Relaxed surfaces of Ag3ScIn2Te6 (I-42d)

Miller indices refer to the conventional cell with roughly a = 6.4 Å, c = 38.0 Å. A slab's termination, or an adsorbate's site, needn't be the most stable one. Unless it was free, the lattice is the bulk crystal's, which may come from another functional.

A (110) slab (12 Ag, 8 In, 4 Sc and 24 Te atoms), relaxed in r2SCAN+rVV10 with the first 24 atoms held:
48
Lattice="9.144 0 0 -4.572 19.1864 0 0 0 21.8378" pbc="T T F"
Te 0.04 4.797 9.736
Ag 2.286 3.158 9.776
In 6.858 3.233 9.776
Te 4.532 4.797 9.816
Ag -2.286 9.593 9.776
Sc 2.286 9.593 9.776
Te -0.005 11.185 9.763
Te 4.577 11.185 9.789
In -2.286 15.954 9.776
Ag 2.286 16.029 9.776
Te -0.013 17.594 9.771
Te 4.585 17.594 9.781
Te 6.863 1.592 12.049
Te 2.246 14.39 12.022
Ag 0 0 12.062
Sc 4.572 0 12.062
Te 2.281 1.592 12.075
In 0 6.361 12.062
Ag 4.572 6.435 12.062
Te 2.273 8.001 12.067
Te 6.871 8.001 12.057
Ag 0 12.751 12.062
In 4.572 12.826 12.062
Te -2.246 14.39 12.102
Te 6.962 8.335 7.243
Te 2.385 14.711 7.26
Te 2.224 1.742 7.363
Te 2.433 8.165 7.408
Te -2.227 14.541 7.376
Te 7.103 1.594 7.582
In 4.836 7.021 8.213
Ag 0.014 7.109 8.226
Ag 4.54 13.377 8.161
In 0.196 13.467 8.157
Ag 4.557 0.76 8.309
Sc 0.282 1.106 9.12
Sc -2.004 10.699 12.718
Ag 2.271 10.353 13.529
In 2.55 16.615 13.625
Ag -2.272 16.702 13.612
Ag 6.826 3.784 13.677
In 2.482 3.874 13.68
Te 4.817 11.188 14.256
Te 0.147 17.758 14.43
Te 0.059 4.948 14.462
Te -0.062 11.335 14.474
Te 4.671 5.118 14.577
Te 4.676 17.928 14.595
